Relaxed point defects in In2Ti2O7 (C2/m)

Each is one defect in a periodic cell, named by the atoms that it adds and removes. Nearby atoms may have rearranged, and its site needn't be the most stable one. Unless it was free, the lattice is the bulk crystal's, which may come from another functional.

One O vacancy (In12O41Ti12, charge +2), loosely relaxed in r2SCAN:
65
Lattice="1.9456 0 -10.2335 0.9728 -9.0644 -5.1168 -9.7398 -4.5322 -0.0071" pbc="T T T"
O -5.625 -12.081 -14.274
O -2.267 -10.608 -14.316
O 0.034 -9.077 -13.984
Ti -2.442 -9.074 -13.352
O -4.102 -9.049 -12.774
Ti -5.851 -9.083 -12.267
Ti 0.354 -9.07 -12.182
O -1.487 -9.073 -11.659
O 1.76 -4.559 -11.635
O -5.861 -10.631 -11.299
O 0.752 -7.555 -11.331
O -5.901 -7.526 -11.278
O -2.596 -6.139 -11.344
In -4.54 -6.3 -10.316
In 1.908 -2.821 -10.272
In -1.287 -1.711 -10.274
In -4.563 -11.883 -10.204
In -7.758 -10.774 -10.207
In -1.311 -7.295 -10.163
O -3.25 -10.593 -9.173
O 0.05 -6.067 -9.204
O 0.01 -2.964 -9.18
O -6.468 -12.039 -9.128
O -3.254 -7.456 -9.134
O -6.6 -6.044 -9.147
O -1.107 -9.047 -8.892
O -7.61 -9.037 -8.844
O -4.364 -4.52 -8.819
Ti -6.205 -4.529 -8.296
Ti -3.331 -9.044 -8.188
Ti 0.001 -4.512 -8.211
O -5.046 -9.065 -7.672
O 1.459 -9.062 -7.677
O -1.748 -4.547 -7.703
Ti -0.268 -9.055 -7.189
Ti -6.77 -9.039 -7.16
Ti -3.408 -4.52 -7.126
O -2.474 -9.057 -6.527
O -5.886 -4.516 -6.494
O 0.788 -4.502 -6.517
O -6.862 -10.594 -6.163
O -6.824 -7.499 -6.178
O -0.355 -7.502 -6.223
O -3.583 -2.986 -6.163
O -0.229 -1.518 -6.205
O -3.593 -6.018 -6.129
In -5.505 -11.836 -5.218
In 0.937 -6.23 -5.155
In -8.734 -7.366 -5.09
In -2.265 -7.361 -5.143
In -5.533 -6.233 -5.103
In -2.291 -1.758 -5.028
O -4.205 -7.576 -4.116
O -0.973 -6.096 -4.067
O -0.934 -3 -4.08
O -7.443 -6.091 -4.023
O -8.584 -9.094 -3.728
O -5.322 -4.538 -3.718
Ti -1.027 -4.556 -3.085
Ti -7.527 -4.538 -3.055
O -2.751 -4.532 -2.572
Ti -4.465 -4.551 -2.057
O -6.688 -4.547 -1.353
O -4.545 -3.002 -1.072
O -1.328 -1.554 -1.116

One O vacancy (In12O41Ti12), loosely relaxed in r2SCAN:
65
Lattice="1.9456 0 -10.2335 0.9728 -9.0644 -5.1168 -9.7398 -4.5322 -0.0071" pbc="T T T"
O -2.232 -10.609 -14.303
O -0.149 -9.051 -13.955
Ti -2.321 -9.052 -13.319
O 2.427 -8.909 -12.881
O -4.06 -9.06 -12.823
Ti -5.785 -9.057 -12.283
Ti 0.707 -9.033 -12.284
O -1.495 -9.051 -11.63
O 1.766 -4.532 -11.627
O -5.857 -10.651 -11.36
O -5.851 -7.524 -11.258
O 0.623 -7.508 -11.285
O -2.615 -6.072 -11.279
In -4.546 -11.876 -10.23
In -1.314 -7.343 -10.211
In -4.559 -6.21 -10.247
In 1.946 -6.243 -10.235
In 1.939 -2.833 -10.232
In -1.262 -1.693 -10.233
O -6.475 -12.051 -9.183
O -3.25 -10.564 -9.214
O 0.019 -6.088 -9.167
O -6.52 -6.02 -9.194
O 0.035 -2.968 -9.161
O -3.282 -7.463 -9.122
O -7.591 -9.08 -8.851
O -4.503 -4.374 -8.865
O -1.125 -9.044 -8.844
Ti -3.359 -9.047 -8.177
Ti -6.554 -4.504 -8.208
Ti -0.055 -4.536 -8.182
O -1.845 -4.511 -7.798
O 1.461 -9.061 -7.688
O -5.071 -9.144 -7.64
Ti -0.272 -9.033 -7.162
Ti -3.524 -4.489 -7.193
Ti -6.828 -9.119 -7.125
O 0.798 -4.514 -6.557
O -2.479 -9.048 -6.516
O -5.752 -4.521 -6.532
O -6.812 -7.54 -6.188
O -0.332 -7.507 -6.168
O -3.585 -6.029 -6.195
O -3.571 -2.988 -6.168
O -0.295 -1.505 -6.172
O -6.849 -10.647 -6.079
In -5.409 -11.854 -5.227
In -2.267 -7.325 -5.139
In -5.525 -6.245 -5.138
In 0.971 -2.884 -5.135
In -2.258 -1.686 -5.111
In -8.611 -11.215 -4.744
O -4.203 -7.505 -4.074
O -7.467 -6.093 -4.082
O -0.974 -3.028 -4.113
O -0.952 -6.153 -3.988
O -5.311 -4.539 -3.751
O -8.587 -9.095 -3.706
Ti -0.992 -4.569 -3.098
Ti -7.536 -4.548 -3.096
O -2.733 -4.571 -2.572
Ti -4.446 -4.552 -2.08
O -6.668 -4.531 -1.421
O -4.486 -2.982 -1.112
O -1.296 -1.526 -1.061

One O vacancy (In12O41Ti12, charge +1, atomic moments summing to 0.6 μB), loosely relaxed in r2SCAN:
65
Lattice="1.9456 0 -10.2335 0.9728 -9.0644 -5.1168 -9.7398 -4.5322 -0.0071" pbc="T T T"
O -2.202 -10.627 -14.292
O -0.144 -9.044 -13.966
Ti -2.316 -9.066 -13.314
O 2.433 -8.739 -13.012
O -4.056 -9.094 -12.822
Ti -5.774 -9.07 -12.274
Ti 0.746 -8.998 -12.32
O -1.479 -9.054 -11.635
O 1.77 -4.535 -11.62
O -5.851 -10.662 -11.356
O 0.625 -7.499 -11.29
O -2.613 -6.071 -11.253
O -5.843 -7.538 -11.25
In -4.546 -11.885 -10.213
In -7.786 -10.782 -10.242
In -7.786 -7.387 -10.222
In -1.312 -7.357 -10.21
In -4.555 -6.228 -10.234
In -1.236 -1.703 -10.222
O -6.473 -12.041 -9.158
O -3.235 -10.572 -9.225
O 0.017 -6.088 -9.166
O -3.286 -7.484 -9.105
O -6.503 -6.093 -9.121
O 0.047 -2.993 -9.144
O -4.556 -4.33 -8.855
O -7.583 -9.098 -8.807
O -1.113 -9.061 -8.849
Ti -3.339 -9.075 -8.174
Ti -0.076 -4.556 -8.183
Ti -6.54 -4.55 -8.183
O -1.861 -4.53 -7.81
O -8.272 -13.583 -7.672
O -5.049 -9.22 -7.58
Ti -0.269 -9.068 -7.17
Ti -3.539 -4.501 -7.189
Ti -6.788 -9.138 -7.111
O -2.458 -9.072 -6.517
O -5.785 -4.555 -6.504
O 0.761 -4.583 -6.497
O -6.829 -7.561 -6.196
O -0.362 -7.513 -6.195
O -3.609 -6.045 -6.204
O -3.576 -3.012 -6.161
O -0.247 -1.482 -6.219
O -6.873 -10.677 -5.991
In -5.352 -11.849 -5.241
In -2.296 -7.341 -5.145
In -5.532 -6.263 -5.119
In 0.973 -2.838 -5.133
In -2.247 -1.684 -5.145
In 0.933 -6.306 -5.05
O -4.212 -7.518 -4.07
O -7.461 -6.089 -4.071
O -0.989 -6.082 -4.053
O -0.96 -2.992 -4.107
O -8.583 -9.08 -3.713
O -5.319 -4.546 -3.734
Ti -7.527 -4.543 -3.08
Ti -1.01 -4.528 -3.081
O -2.736 -4.574 -2.575
Ti -4.449 -4.563 -2.07
O -6.663 -4.53 -1.396
O -4.458 -2.981 -1.121
O -1.274 -1.546 -1.05

One O vacancy (In12O41Ti12, charge -2), loosely relaxed in r2SCAN:
65
Lattice="1.9456 0 -10.2335 0.9728 -9.0644 -5.1168 -9.7398 -4.5322 -0.0071" pbc="T T T"
In -3.651 -11.895 -15.193
O -2.21 -10.58 -14.231
O -0.106 -9.054 -13.963
Ti -2.328 -9.039 -13.286
O -7.25 -13.442 -12.824
O -4.082 -9.048 -12.802
Ti -5.81 -9.065 -12.286
Ti 0.803 -9.032 -12.307
O -1.499 -9.052 -11.613
O 1.741 -4.523 -11.604
O -5.875 -10.663 -11.377
O 0.638 -7.502 -11.282
O -2.564 -6.078 -11.309
O -5.859 -7.569 -11.212
In -4.55 -11.904 -10.276
In -4.525 -6.267 -10.264
In -1.278 -7.362 -10.231
In 1.945 -6.233 -10.237
In 1.925 -2.795 -10.219
In -1.317 -1.722 -10.219
O -6.571 -5.849 -9.357
O -6.474 -12.038 -9.195
O -3.251 -10.628 -9.203
O -3.214 -7.553 -9.217
O 0.016 -6.093 -9.15
O 0.012 -2.975 -9.139
O -7.611 -9.054 -8.866
O -1.102 -9.087 -8.857
O -4.266 -4.768 -8.766
Ti -6.452 -4.34 -8.344
Ti -3.339 -9.087 -8.207
Ti -0.017 -4.545 -8.15
O -5.059 -9.019 -7.758
O -8.282 -13.581 -7.647
O -1.735 -4.533 -7.599
Ti -6.795 -9.095 -7.151
Ti -0.295 -9.062 -7.17
Ti -3.469 -4.579 -7.129
O -5.723 -4.502 -6.575
O -2.514 -9.098 -6.52
O 0.835 -4.551 -6.512
O -6.795 -10.639 -6.263
O -0.438 -7.503 -6.245
O -3.595 -2.97 -6.216
O -0.281 -1.526 -6.19
O -6.811 -7.542 -6.136
O -3.594 -6.106 -6.143
In -2.264 -1.703 -5.166
In -2.283 -7.379 -5.112
In -5.541 -6.216 -5.139
In 0.971 -2.861 -5.132
In -8.671 -11.111 -4.868
O -7.483 -6.074 -4.058
O -0.984 -2.986 -4.113
O -4.227 -7.502 -4.049
O -1.08 -6.064 -3.999
O -5.313 -4.524 -3.757
O -8.633 -9.03 -3.684
Ti -7.534 -4.525 -3.076
Ti -1.046 -4.514 -3.075
O -2.777 -4.398 -2.514
Ti -4.51 -4.503 -2.033
O -6.645 -4.603 -1.451
O -1.351 -1.563 -1.075
O -4.622 -2.997 -0.985

One O vacancy (In12O41Ti12, charge -4), loosely relaxed in r2SCAN:
65
Lattice="1.9456 0 -10.2335 0.9728 -9.0644 -5.1168 -9.7398 -4.5322 -0.0071" pbc="T T T"
O -2.32 -10.51 -14.333
O -5.484 -12.014 -14.12
O -0.102 -9.087 -13.961
Ti -2.347 -8.949 -13.338
O -4.078 -8.934 -12.81
Ti 0.783 -9.023 -12.268
Ti -5.812 -8.914 -12.273
O -1.514 -9.003 -11.637
O 1.671 -4.436 -11.582
O 0.596 -7.427 -11.352
O -5.939 -7.333 -11.336
O -2.645 -6.096 -11.274
O -5.879 -10.276 -11.11
In -4.566 -11.999 -10.587
In 1.947 -6.221 -10.262
In -7.778 -7.265 -10.168
In -1.315 -7.336 -10.225
In -4.575 -6.214 -10.174
In -1.317 -1.729 -10.201
O -3.231 -10.678 -9.286
O -6.598 -12.094 -9.213
O -3.284 -7.605 -9.204
O 0.076 -6.174 -9.132
O -6.479 -6.056 -9.053
O 0.096 -2.853 -9.067
O -7.676 -9.054 -8.831
O -1.089 -9.051 -8.845
O -4.42 -4.526 -8.776
O -1.82 -4.508 -8.355
Ti -0.02 -4.537 -8.252
Ti -3.336 -9.174 -8.226
Ti -6.358 -4.525 -7.922
O -5.065 -9.202 -7.68
O -8.173 -4.475 -7.456
Ti -3.267 -4.524 -7.262
Ti -6.796 -9.231 -7.172
Ti -0.229 -9.101 -7.16
O -2.492 -9.113 -6.533
O 0.516 -4.639 -6.473
O -3.091 -6.016 -6.299
O -3.143 -3.013 -6.319
O -6.956 -10.782 -6.204
O -6.945 -7.836 -6.075
O -0.282 -7.631 -6.061
O -0.313 -1.49 -6.123
In -5.562 -6.154 -5.489
In -5.56 -11.897 -5.057
In -2.232 -7.417 -5.094
In 0.922 -2.873 -5.118
In -2.234 -1.645 -5.115
In -8.779 -10.838 -5.003
O -4.211 -7.449 -4.177
O -7.54 -6.099 -4.092
O -0.964 -6.138 -3.953
O -0.989 -2.979 -4.016
O -8.637 -9.077 -3.707
O -5.426 -4.541 -3.661
Ti -7.467 -4.561 -3.12
Ti -1.079 -4.532 -3.035
O -2.816 -4.538 -2.564
O -9.235 -4.595 -2.501
Ti -4.565 -4.533 -2.041
O -6.681 -4.521 -1.36
O -1.347 -1.595 -1.084
O -4.582 -2.977 -1.023

One O vacancy (In12O41Ti12, charge -3, atomic moments summing to 0.8 μB), loosely relaxed in r2SCAN:
65
Lattice="1.9456 0 -10.2335 0.9728 -9.0644 -5.1168 -9.7398 -4.5322 -0.0071" pbc="T T T"
O -2.32 -10.519 -14.337
O -5.48 -12 -14.136
O -0.104 -9.084 -13.967
Ti -2.346 -8.962 -13.349
O -4.069 -8.951 -12.806
O -7.216 -13.527 -12.589
Ti 0.77 -9.015 -12.267
Ti -5.805 -8.926 -12.284
O -1.504 -8.989 -11.654
O 1.661 -4.441 -11.59
O 0.584 -7.412 -11.366
O -5.925 -7.364 -11.324
O -2.652 -6.088 -11.26
O -5.905 -10.317 -11.167
In -4.563 -11.999 -10.577
In 1.942 -6.234 -10.271
In -7.783 -7.275 -10.179
In -1.311 -7.327 -10.225
In -4.584 -6.212 -10.17
In -1.313 -1.727 -10.203
O -3.23 -10.662 -9.302
O -6.597 -12.101 -9.219
O -3.282 -7.583 -9.192
O 0.09 -6.188 -9.118
O -6.486 -6.069 -9.07
O 0.091 -2.871 -9.08
O -7.67 -9.07 -8.831
O -1.106 -9.049 -8.844
O -4.414 -4.531 -8.765
O -1.808 -4.541 -8.396
Ti -3.314 -9.16 -8.237
Ti -0.012 -4.548 -8.248
Ti -6.388 -4.523 -7.953
O -5.04 -9.183 -7.683
Ti -3.231 -4.509 -7.287
Ti -6.765 -9.228 -7.186
Ti -0.233 -9.101 -7.159
O -2.488 -9.113 -6.541
O 0.482 -4.63 -6.471
O -3.136 -2.978 -6.387
O -3.093 -5.96 -6.262
O -6.953 -10.765 -6.211
O -6.969 -7.83 -6.111
O -0.289 -7.625 -6.07
O -0.314 -1.485 -6.126
In -5.571 -6.158 -5.479
In -5.569 -11.896 -5.058
In -2.235 -7.407 -5.099
In 0.914 -2.867 -5.123
In -2.235 -1.645 -5.129
In -8.784 -10.832 -5.012
O -4.216 -7.469 -4.183
O -7.546 -6.095 -4.098
O -1.002 -2.99 -4.03
O -0.963 -6.13 -3.95
O -8.631 -9.068 -3.71
O -5.44 -4.547 -3.631
Ti -7.475 -4.562 -3.121
Ti -1.092 -4.531 -3.036
O -2.828 -4.535 -2.561
O -9.243 -4.602 -2.507
Ti -4.567 -4.531 -2.026
O -6.702 -4.52 -1.345
O -1.349 -1.599 -1.089
O -4.588 -2.973 -1.018

One O vacancy (In12O41Ti12, charge -1, atomic moments summing to 0.8 μB), loosely relaxed in r2SCAN:
65
Lattice="1.9456 0 -10.2335 0.9728 -9.0644 -5.1168 -9.7398 -4.5322 -0.0071" pbc="T T T"
O -2.248 -10.611 -14.276
O -0.151 -9.059 -13.971
Ti -2.326 -9.05 -13.312
O -4.069 -9.056 -12.815
O 2.436 -8.929 -12.841
Ti -5.798 -9.059 -12.291
Ti 0.737 -9.025 -12.301
O -1.503 -9.048 -11.63
O 1.757 -4.523 -11.622
O -5.863 -10.651 -11.369
O -5.853 -7.538 -11.255
O 0.619 -7.488 -11.287
O -2.6 -6.067 -11.295
In -4.547 -11.888 -10.255
In -1.298 -7.345 -10.228
In -4.551 -6.229 -10.246
In 1.943 -6.238 -10.243
In 1.936 -2.804 -10.232
In -1.294 -1.705 -10.229
O -6.542 -5.933 -9.282
O -6.477 -12.045 -9.192
O -3.248 -10.592 -9.212
O -3.247 -7.494 -9.165
O 0.018 -6.091 -9.153
O 0.021 -2.974 -9.164
O -7.595 -9.063 -8.867
O -1.117 -9.055 -8.851
O -4.369 -4.519 -8.848
Ti -6.518 -4.408 -8.273
Ti -3.34 -9.06 -8.196
Ti -0.039 -4.537 -8.17
O -5.058 -9.078 -7.69
O 1.458 -9.059 -7.672
O -1.794 -4.521 -7.705
Ti -0.282 -9.044 -7.167
Ti -3.502 -4.523 -7.167
Ti -6.807 -9.093 -7.149
O -5.731 -4.502 -6.55
O -2.487 -9.064 -6.522
O 0.813 -4.526 -6.542
O -6.831 -10.634 -6.172
O -6.816 -7.529 -6.174
O -0.361 -7.506 -6.193
O -3.585 -6.065 -6.181
O -3.576 -2.979 -6.186
O -0.301 -1.514 -6.173
In -5.507 -11.883 -5.123
In -2.271 -7.349 -5.129
In -5.532 -6.224 -5.149
In 0.966 -2.864 -5.141
In -2.254 -1.691 -5.136
In -8.621 -11.154 -4.811
O -4.221 -7.506 -4.073
O -7.469 -6.09 -4.067
O -0.975 -3.009 -4.101
O -0.994 -6.114 -4.005
O -5.317 -4.532 -3.753
O -8.599 -9.072 -3.711
Ti -7.536 -4.537 -3.092
Ti -1.017 -4.549 -3.089
O -2.757 -4.497 -2.553
Ti -4.48 -4.525 -2.062
O -6.664 -4.546 -1.431
O -4.559 -2.976 -1.066
O -1.328 -1.545 -1.079

One O vacancy (In12O41Ti12, charge +2), loosely relaxed in HSE06:
65
Lattice="1.9456 0 -10.2335 0.9728 -9.0644 -5.1168 -9.7398 -4.5322 -0.0071" pbc="T T T"
O -5.625 -12.091 -14.277
O -2.279 -10.59 -14.331
O 0.041 -9.077 -13.977
Ti -2.452 -9.075 -13.355
O -4.106 -9.042 -12.777
Ti -5.847 -9.079 -12.261
Ti 0.331 -9.071 -12.171
O -1.505 -9.072 -11.664
O 1.758 -4.549 -11.644
O -5.853 -10.604 -11.279
O 0.751 -7.566 -11.33
O -5.889 -7.535 -11.261
O -2.585 -6.11 -11.328
In -4.527 -6.291 -10.318
In 1.915 -2.824 -10.261
In -1.288 -1.707 -10.269
In -4.563 -11.888 -10.211
In -7.765 -10.77 -10.217
In -1.323 -7.304 -10.16
O -6.478 -12.06 -9.155
O -3.259 -10.584 -9.183
O -3.267 -7.486 -9.151
O 0.039 -6.059 -9.22
O 0.003 -2.99 -9.199
O -6.598 -6.03 -9.148
O -1.104 -9.046 -8.877
O -7.608 -9.046 -8.833
O -4.346 -4.522 -8.815
Ti -6.181 -4.523 -8.308
Ti -3.346 -9.053 -8.188
Ti -0.004 -4.516 -8.219
O -5.05 -9.077 -7.669
O 1.458 -9.062 -7.677
O -1.744 -4.553 -7.701
Ti -0.257 -9.056 -7.175
Ti -6.765 -9.047 -7.151
Ti -3.398 -4.519 -7.125
O -2.478 -9.056 -6.532
O -5.893 -4.518 -6.501
O 0.784 -4.512 -6.524
O -6.816 -7.523 -6.161
O -0.347 -7.518 -6.203
O -0.229 -1.505 -6.202
O -6.849 -10.585 -6.14
O -3.585 -6.004 -6.121
O -3.571 -3.005 -6.147
In -5.495 -11.852 -5.218
In -8.74 -7.366 -5.1
In -2.266 -7.364 -5.138
In -5.53 -6.231 -5.107
In 0.943 -6.23 -5.144
In -2.3 -1.745 -5.026
O -4.212 -7.591 -4.124
O -0.98 -6.071 -4.084
O -0.947 -3.01 -4.102
O -7.45 -6.076 -4.043
O -8.58 -9.083 -3.722
O -5.318 -4.539 -3.713
Ti -7.54 -4.539 -3.071
Ti -1.031 -4.548 -3.092
O -2.746 -4.52 -2.575
Ti -4.45 -4.543 -2.056
O -6.692 -4.549 -1.369
O -4.537 -3.011 -1.062
O -1.317 -1.534 -1.088

One O vacancy (In12O41Ti12, charge +1, atomic moments summing to 0.5 μB), loosely relaxed in HSE06:
65
Lattice="1.9456 0 -10.2335 0.9728 -9.0644 -5.1168 -9.7398 -4.5322 -0.0071" pbc="T T T"
O -5.628 -12.076 -14.256
O -2.271 -10.582 -14.295
O 0.051 -9.071 -14.012
Ti -2.39 -9.066 -13.305
O -4.065 -9.029 -12.739
Ti -5.81 -9.053 -12.251
Ti 0.663 -9.068 -12.282
O -1.417 -9.071 -11.672
O 1.765 -4.535 -11.648
O -5.837 -10.583 -11.267
O 0.757 -7.547 -11.344
O -2.596 -6.082 -11.292
O -5.875 -7.52 -11.244
In -1.302 -1.706 -10.264
In -4.548 -11.892 -10.211
In -7.762 -10.767 -10.225
In -1.293 -7.356 -10.239
In -4.557 -6.242 -10.235
In 1.912 -2.831 -10.249
O -6.477 -12.062 -9.159
O -3.225 -10.593 -9.211
O -3.254 -7.516 -9.183
O 0.025 -6.078 -9.23
O -0.013 -3.015 -9.207
O -6.607 -6.051 -9.13
O -1.093 -9.057 -8.873
O -7.615 -9.063 -8.827
O -4.432 -4.527 -8.802
Ti -3.331 -9.064 -8.215
Ti -6.514 -4.529 -8.192
Ti -0.04 -4.544 -8.224
O -5.049 -9.101 -7.703
O -1.785 -4.569 -7.735
Ti -0.262 -9.06 -7.179
Ti -3.46 -4.532 -7.169
Ti -6.753 -9.073 -7.15
O -2.48 -9.059 -6.545
O -5.9 -4.527 -6.463
O 0.769 -4.528 -6.529
O -0.345 -7.518 -6.2
O -3.61 -6.027 -6.151
O -3.579 -3.015 -6.179
O -0.221 -1.522 -6.218
O -6.837 -10.595 -6.124
O -6.801 -7.553 -6.148
In -2.273 -7.356 -5.152
In -5.533 -11.886 -5.117
In -8.737 -7.372 -5.109
In -5.522 -6.242 -5.089
In 0.942 -6.226 -5.132
In -2.263 -1.712 -5.123
O -4.186 -7.571 -4.089
O -0.995 -6.045 -4.093
O -0.958 -3.003 -4.117
O -7.451 -6.08 -4.041
O -8.565 -9.07 -3.712
O -5.315 -4.539 -3.696
Ti -7.533 -4.538 -3.062
Ti -1.043 -4.525 -3.092
O 0.486 -0.001 -2.559
O -2.747 -4.497 -2.537
Ti -4.464 -4.534 -2.026
O -6.703 -4.54 -1.368
O -1.319 -1.536 -1.082
O -4.571 -3.005 -1.03

One O vacancy (In12O41Ti12), loosely relaxed in HSE06:
65
Lattice="1.9456 0 -10.2335 0.9728 -9.0644 -5.1168 -9.7398 -4.5322 -0.0071" pbc="T T T"
O -2.251 -10.581 -14.276
O -5.612 -12.104 -14.228
O 0.034 -9.065 -13.976
Ti -2.384 -9.052 -13.29
O -4.124 -9.011 -12.882
Ti 0.944 -9.065 -12.363
Ti -5.81 -9.031 -12.268
O -1.63 -9.067 -11.599
O 1.746 -4.516 -11.645
O 0.736 -7.575 -11.358
O -5.831 -10.563 -11.284
O -2.593 -6.052 -11.276
O -5.86 -7.516 -11.229
In -7.78 -10.772 -10.261
In -1.289 -7.386 -10.275
In -4.55 -11.899 -10.241
In -4.562 -6.211 -10.2
In 1.929 -2.826 -10.213
In -1.3 -1.699 -10.234
O -6.489 -12.061 -9.187
O -3.231 -10.606 -9.21
O -3.257 -7.546 -9.198
O 0.01 -6.082 -9.245
O -0.02 -3.035 -9.19
O -6.586 -6.023 -9.116
O -4.219 -4.53 -8.876
O -7.597 -9.082 -8.83
O -1.095 -9.066 -8.846
Ti -3.317 -9.078 -8.215
Ti -0.04 -4.567 -8.206
Ti -6.794 -4.533 -8.111
O -5.037 -9.119 -7.681
O -1.726 -4.587 -7.591
Ti -0.262 -9.064 -7.163
Ti -3.466 -4.546 -7.184
Ti -6.745 -9.096 -7.14
O -2.468 -9.061 -6.531
O -5.884 -4.533 -6.499
O 0.815 -4.549 -6.525
O -6.793 -7.564 -6.154
O -0.333 -7.521 -6.18
O -3.626 -6.069 -6.186
O -3.599 -3.017 -6.199
O -0.238 -1.494 -6.246
O -6.821 -10.609 -6.094
In -2.267 -1.689 -5.174
In -5.529 -11.909 -5.068
In -8.754 -7.358 -5.145
In -2.276 -7.355 -5.137
In -5.52 -6.242 -5.104
In 0.959 -6.24 -5.095
O -4.17 -7.529 -4.055
O -7.463 -6.077 -4.061
O -1.002 -6.034 -4.087
O -0.975 -2.989 -4.147
O -8.61 -9.049 -3.716
O -5.328 -4.536 -3.709
Ti -7.534 -4.534 -3.078
Ti -1.051 -4.502 -3.102
O -2.759 -4.48 -2.56
O 0.486 -0.001 -2.559
Ti -4.479 -4.519 -2.025
O -6.701 -4.531 -1.395
O -1.307 -1.536 -1.054
O -4.565 -2.991 -1.031
